Relaxed crystal structures

La2Ga6Al (P-3m1), relaxed in r2SCAN:
{"group": "P-3m1", "cell": {"a": 6.091, "c": 5.747}, "sites": [["La", "2d", "1/3", "2/3", 0.1534], ["Ga", "6i", 0.177, 0.823, 0.6621], ["Al", "1a", 0, 0, 0]]}

La2Ga6Al (Amm2), relaxed in r2SCAN:
{"group": "Amm2", "cell": {"a": 4.165, "b": 4.216, "c": 23.592}, "sites": [["La", "2b", 0.5, 0, 0.672], ["La", "2b", 0.5, 0, 0.3397], ["Al", "2a", 0, 0, 0.1198], ["Ga", "2a", 0, 0, 0.2279], ["Ga", "2a", 0, 0, 0.7834], ["Ga", "2a", 0, 0, 0.5545], ["Ga", "2a", 0, 0, 0.4482], ["Ga", "2b", 0.5, 0, 0.0532], ["Ga", "2b", 0.5, 0, 0.947]]}

La2AlGe6 (Amm2), no spin, relaxed in r2SCAN:
{"group": "Amm2", "cell": {"a": 4.439, "b": 4.236, "c": 21.714}, "sites": [["La", "2b", 0.5, 0, 0.672], ["La", "2b", 0.5, 0, 0.3411], ["Al", "2a", 0, 0, 0.1145], ["Ge", "2a", 0, 0, 0.2271], ["Ge", "2a", 0, 0, 0.7934], ["Ge", "2a", 0, 0, 0.5561], ["Ge", "2a", 0, 0, 0.4436], ["Ge", "2b", 0.5, 0, 0.0588], ["Ge", "2b", 0.5, 0, 0.9465]]}

La2AlGe6 (P-3m1), no spin, relaxed in r2SCAN:
{"group": "P-3m1", "cell": {"a": 6.277, "c": 5.626}, "sites": [["La", "2d", "1/3", "2/3", 0.184], ["Ge", "6i", 0.1875, 0.8125, 0.678], ["Al", "1a", 0, 0, 0]]}
